Relaxed surfaces of Tm3Rh2Ge2 (Pbcm)

Miller indices refer to the conventional cell with roughly a = 5.5 Å, b = 7.8 Å, c = 13.2 Å. A slab's termination, or an adsorbate's site, needn't be the most stable one. Unless it was free, the lattice is the bulk crystal's, which may come from another functional.

A (100) slab (16 Ge, 16 Rh and 24 Tm atoms), relaxed in r2SCAN:
56
Lattice="7.6614 0 0 0 13.0856 0 0 0 24.8992" pbc="T T F"
Ge 1.006 3.271 7.687
Ge 2.824 9.814 7.687
Tm 3.085 1.292 7.929
Tm 3.085 5.251 7.929
Tm 0.745 7.834 7.929
Tm 0.745 11.794 7.929
Ge 5.746 0 8.945
Rh 0.318 1.205 8.91
Rh 0.318 5.338 8.91
Ge 5.746 6.543 8.945
Rh 3.513 7.748 8.91
Rh 3.513 11.881 8.91
Tm 5.978 3.271 9.019
Tm 5.514 9.814 9.019
Tm 2.078 3.271 10.429
Tm 1.753 9.814 10.429
Ge 1.915 0 10.537
Rh 4.129 1.219 10.463
Rh 4.129 5.323 10.463
Ge 1.915 6.543 10.537
Rh 7.363 7.762 10.463
Rh 7.363 11.866 10.463
Tm 6.974 1.323 11.623
Tm 6.974 5.219 11.623
Tm 4.518 7.866 11.623
Tm 4.518 11.762 11.623
Ge 4.828 3.271 11.742
Ge 6.665 9.814 11.742
Ge 0.997 3.271 13.158
Ge 2.834 9.814 13.158
Tm 3.143 1.323 13.277
Tm 3.143 5.219 13.277
Tm 0.688 7.866 13.277
Tm 0.688 11.762 13.277
Ge 5.746 0 14.362
Rh 0.298 1.219 14.436
Rh 0.298 5.323 14.436
Ge 5.746 6.543 14.362
Rh 3.533 7.762 14.436
Rh 3.533 11.866 14.436
Tm 5.909 3.271 14.47
Tm 5.584 9.814 14.47
Tm 2.147 3.271 15.881
Tm 1.684 9.814 15.881
Ge 1.915 0 15.955
Rh 4.149 1.205 15.99
Rh 4.149 5.338 15.99
Ge 1.915 6.543 15.955
Rh 7.343 7.748 15.99
Rh 7.343 11.881 15.99
Tm 6.916 1.292 16.97
Tm 6.916 5.251 16.97
Tm 4.576 7.834 16.97
Tm 4.576 11.794 16.97
Ge 4.837 3.271 17.213
Ge 6.655 9.814 17.213

A (001) slab (8 Ge, 8 Rh and 12 Tm atoms), relaxed in r2SCAN with the first 10 atoms held:
28
Lattice="5.4766 0 0 0 7.6614 0 0 0 26.4216" pbc="T T F"
Tm 3.444 1.8 12.229
Ge 0.677 2.946 12.229
Tm 2.033 5.63 12.229
Ge 4.8 6.776 12.229
Tm 0.809 0.776 14.193
Tm 4.667 4.607 14.193
Rh 2.035 3.481 14.288
Rh 3.442 7.312 14.288
Ge 3.659 1.915 15.5
Ge 1.817 5.746 15.5
Tm 0.949 3.057 7.558
Tm 4.528 6.888 7.558
Rh 1.793 0.286 7.878
Rh 3.684 4.117 7.878
Ge 3.451 1.897 8.927
Ge 2.026 5.728 8.927
Rh 1.915 3.535 10.143
Rh 3.561 7.366 10.143
Tm 0.766 0.772 10.218
Tm 4.711 4.603 10.218
Rh 2.122 0.301 16.74
Rh 3.354 4.132 16.74
Tm 0.779 3.094 16.875
Tm 4.698 6.925 16.875
Tm 3.549 2.048 18.679
Tm 1.928 5.879 18.679
Ge 0.797 0.94 18.817
Ge 4.679 4.771 18.817

A (111) slab (24 Ge, 24 Rh and 36 Tm atoms), relaxed in r2SCAN:
84
Lattice="9.4176 0 0 3.1849 13.8233 0 0 0 27.5021" pbc="T T F"
Tm 10.265 5.311 7.865
Ge 3.42 10.797 8.047
Tm 6.082 0.262 8.204
Tm 2.957 2.428 8.245
Ge 8.082 7.137 8.344
Tm 6.227 9.41 8.254
Rh 3.758 4.814 8.428
Rh 10.737 11.839 8.725
Tm 10.355 9.047 8.765
Ge 5.723 3.453 8.996
Tm 3.509 13.81 9.103
Rh 7.962 4.671 9.192
Ge 6.546 13.62 9.296
Ge 2.625 6.796 9.456
Rh 3.924 8.91 9.585
Rh 5.303 11.473 9.606
Rh 7.498 1.93 9.789
Tm 5.682 6.493 9.833
Ge 9.721 3.084 9.93
Tm 8.299 11.443 10.226
Rh 7.968 8.728 10.421
Ge 10.453 13.387 10.693
Rh 2.157 1.547 10.795
Tm 3.142 4.237 10.99
Tm 9.534 6.363 10.971
Tm 2.857 11.142 11.093
Ge 5.67 9.6 11.28
Tm 5.003 1.302 11.397
Tm 7.231 3.936 11.776
Ge 9.778 9.367 12.083
Tm 3.209 7.911 12.211
Tm 5.838 12.777 12.212
Tm 9.116 0.979 12.314
Rh 10.192 3.557 12.408
Ge 5.051 5.694 12.676
Rh 7.554 10.427 12.786
Tm 7.231 7.643 13.1
Ge 2.544 2.043 13.315
Rh 4.799 3.271 13.391
Tm 9.774 12.425 13.351
Ge 8.943 5.338 13.686
Rh 11.537 10.068 13.737
Rh 10.209 7.526 13.765
Ge 3.386 12.256 13.816
Rh 4.345 0.5 14.111
Ge 6.6 1.729 14.187
Tm 2.554 5.17 14.151
Tm 5.098 9.952 14.402
Rh 4.775 7.167 14.716
Ge 7.277 11.901 14.826
Rh 8.369 0.215 15.094
Tm 9.445 2.793 15.188
Tm 6.49 4.817 15.29
Tm 9.119 9.684 15.291
Ge 2.55 8.228 15.42
Tm 5.097 13.658 15.726
Tm 4.14 2.469 16.105
Ge 6.658 7.995 16.222
Tm 9.471 6.453 16.409
Tm 2.794 11.231 16.531
Tm 9.186 13.357 16.512
Rh 6.987 2.224 16.707
Ge 1.876 4.207 16.81
Rh 4.36 8.866 17.081
Tm 4.03 6.151 17.276
Ge 8.84 0.688 17.572
Rh 1.646 1.841 17.713
Tm 6.646 11.101 17.669
Rh 7.025 6.121 17.896
Rh 8.405 8.684 17.918
Ge 9.704 10.799 18.046
Ge 5.782 3.974 18.207
Rh 4.367 12.923 18.31
Tm 8.82 3.785 18.399
Ge 3.421 0.318 18.506
Tm 1.973 8.548 18.737
Rh 1.591 5.756 18.777
Rh 8.57 12.78 19.074
Tm 6.101 8.185 19.248
Ge 4.247 10.458 19.159
Tm 6.187 1.343 19.257
Tm 3.062 3.509 19.299
Ge 8.908 6.798 19.455
Tm 11.481 12.284 19.637

A (012) slab (24 Ge, 24 Rh and 36 Tm atoms), relaxed in r2SCAN:
84
Lattice="5.4766 0 0 0 20.1499 0 0 0 29.2458" pbc="T T F"
Tm 0.691 1.618 7.789
Ge 0.738 18.841 7.761
Rh 2.039 12.038 8.182
Tm 4.713 16.403 8.217
Ge 1.878 4.37 8.4
Tm 3.369 9.232 8.443
Ge 2.007 14.453 8.384
Rh 3.304 2.33 8.471
Rh 3.453 6.444 8.626
Tm 3.448 19.633 8.56
Tm 4.658 12.684 8.695
Rh 2.037 16.905 8.842
Ge 0.643 10.058 8.916
Tm 0.773 7.108 8.966
Tm 4.657 4.349 9.982
Ge 4.816 1.422 10.282
Rh 3.582 14.952 10.318
Tm 0.793 19.072 10.677
Rh 1.961 5.287 10.819
Tm 2.045 12.212 10.804
Ge 3.583 17.423 10.84
Ge 3.562 7.266 10.881
Tm 2.037 2.318 10.991
Rh 1.969 9.263 10.994
Tm 0.869 15.642 11.108
Ge 4.792 13.093 11.53
Rh 3.44 19.862 11.516
Tm 4.659 10.196 11.61
Tm 0.8 7.305 12.583
Ge 0.634 4.364 12.687
Rh 2.032 17.736 12.854
Tm 4.672 1.849 13.157
Rh 3.504 8.203 13.229
Ge 1.892 10.211 13.348
Tm 3.439 15.147 13.289
Ge 1.785 0.106 13.405
Tm 3.434 5.245 13.419
Rh 3.488 12.226 13.528
Tm 4.68 18.562 13.678
Rh 2.025 2.644 13.934
Tm 0.813 13.082 14.123
Ge 0.671 15.998 14.051
Tm 4.664 10.222 15.123
Ge 4.806 7.306 15.195
Rh 3.451 0.51 15.312
Tm 0.797 4.742 15.568
Rh 1.989 11.078 15.717
Ge 3.692 3.048 15.84
Tm 2.043 18.059 15.827
Ge 3.584 13.093 15.898
Tm 2.038 8.157 15.956
Rh 1.973 15.101 16.017
Tm 0.805 1.305 16.088
Rh 3.445 5.568 16.392
Ge 4.842 18.94 16.558
Tm 4.677 15.999 16.663
Tm 0.818 13.108 17.635
Rh 2.037 3.442 17.729
Ge 0.685 10.211 17.716
Tm 4.608 7.662 18.137
Tm 3.439 0.836 18.255
Rh 3.507 14.041 18.252
Ge 1.893 5.881 18.405
Tm 3.431 11.092 18.442
Ge 1.914 16.038 18.365
Rh 3.516 18.017 18.426
Tm 4.684 4.233 18.569
Rh 1.894 8.352 18.928
Ge 0.66 1.732 18.964
Tm 0.82 18.955 19.264
Ge 4.833 13.246 20.33
Tm 4.704 16.196 20.28
Rh 3.44 6.399 20.403
Tm 0.819 10.62 20.551
Rh 2.023 16.86 20.62
Tm 2.029 3.671 20.686
Rh 2.172 0.824 20.774
Tm 2.108 14.072 20.803
Ge 3.598 18.934 20.845
Ge 3.47 8.851 20.862
Tm 0.764 6.901 21.029
Rh 3.438 11.266 21.064
Tm 4.785 1.536 21.457
Ge 4.738 4.463 21.485

A (210) slab (32 Ge, 32 Rh and 48 Tm atoms), relaxed in r2SCAN:
112
Lattice="13.0856 0 0 0 16.2721 0 0 0 24.5959" pbc="T T F"
Rh 7.895 6.495 7.917
Rh 11.733 6.495 7.917
Rh 7.679 10.534 8.069
Rh 11.949 10.534 8.069
Ge 3.271 13.327 8.051
Tm 7.851 13.507 8.081
Tm 11.777 13.507 8.081
Ge 3.271 1.358 8.216
Tm 7.643 1.35 8.273
Tm 11.985 1.35 8.273
Tm 3.271 4.336 8.425
Ge 6.642 4.393 8.403
Ge 12.986 4.393 8.403
Tm 9.814 4.517 8.443
Tm 9.814 8.543 8.363
Ge 9.814 15.669 8.48
Tm 3.271 8.063 8.583
Ge 0.07 8.481 8.612
Ge 6.473 8.481 8.612
Ge 9.814 11.624 8.689
Tm 1.354 11.335 8.79
Tm 5.189 11.335 8.79
Tm 1.515 15.439 8.971
Tm 5.028 15.439 8.971
Rh 1.216 2.374 9.084
Rh 5.327 2.374 9.084
Rh 1.22 6.369 9.174
Rh 5.323 6.369 9.174
Rh 7.727 15.498 10.031
Rh 11.901 15.498 10.031
Rh 7.767 3.247 10.362
Rh 11.861 3.247 10.362
Tm 7.929 6.371 10.5
Tm 11.699 6.371 10.5
Ge 3.271 6.129 10.694
Ge 3.271 10.158 10.663
Tm 7.861 10.544 10.719
Tm 11.768 10.544 10.719
Tm 9.814 1.226 10.837
Ge 0.102 13.305 10.772
Ge 6.441 13.305 10.772
Tm 9.814 13.675 10.921
Tm 3.271 13.156 11.033
Tm 3.271 1.054 11.138
Ge 0.091 1.259 11.12
Ge 6.452 1.259 11.12
Tm 1.312 4.132 11.31
Tm 5.231 4.132 11.31
Ge 9.814 4.322 11.343
Ge 9.814 8.484 11.391
Tm 1.292 8.202 11.57
Tm 5.251 8.202 11.57
Rh 1.194 15.373 11.737
Rh 5.349 15.373 11.737
Rh 1.208 11.133 11.766
Rh 5.335 11.133 11.766
Rh 7.751 12.512 12.83
Rh 11.878 12.512 12.83
Rh 7.737 8.272 12.859
Rh 11.892 8.272 12.859
Tm 7.834 15.444 13.026
Tm 11.794 15.444 13.026
Ge 3.271 15.161 13.205
Ge 3.271 3.051 13.253
Tm 7.855 3.241 13.285
Tm 11.774 3.241 13.285
Ge 6.634 6.114 13.476
Ge 12.994 6.114 13.476
Tm 9.814 6.319 13.458
Tm 9.814 10.489 13.562
Tm 3.271 9.97 13.675
Tm 3.271 6.147 13.759
Ge 6.644 10.34 13.824
Ge 12.984 10.34 13.824
Ge 9.814 1.244 13.902
Tm 1.318 13.101 13.877
Tm 5.225 13.101 13.877
Ge 9.814 13.487 13.933
Tm 1.387 1.002 14.095
Tm 5.156 1.002 14.095
Rh 1.224 4.126 14.234
Rh 5.319 4.126 14.234
Rh 1.184 8.147 14.565
Rh 5.358 8.147 14.565
Rh 7.763 1.004 15.421
Rh 11.866 1.004 15.421
Rh 7.759 4.999 15.512
Rh 11.869 4.999 15.512
Tm 8.058 8.206 15.625
Tm 11.57 8.206 15.625
Tm 7.897 12.31 15.805
Tm 11.732 12.31 15.805
Ge 3.271 12.021 15.906
Ge 6.613 15.164 15.984
Ge 13.016 15.164 15.984
Tm 9.814 15.582 16.013
Ge 3.271 7.976 16.116
Tm 3.271 2.856 16.152
Ge 0.099 2.98 16.193
Ge 6.444 2.98 16.193
Tm 9.814 3.037 16.171
Tm 3.271 15.102 16.233
Tm 1.1 6.023 16.323
Tm 5.443 6.023 16.323
Ge 9.814 6.015 16.38
Tm 1.308 10.138 16.515
Tm 5.235 10.138 16.515
Ge 9.814 10.318 16.545
Rh 1.137 13.111 16.527
Rh 5.406 13.111 16.527
Rh 1.353 0.878 16.679
Rh 5.19 0.878 16.679
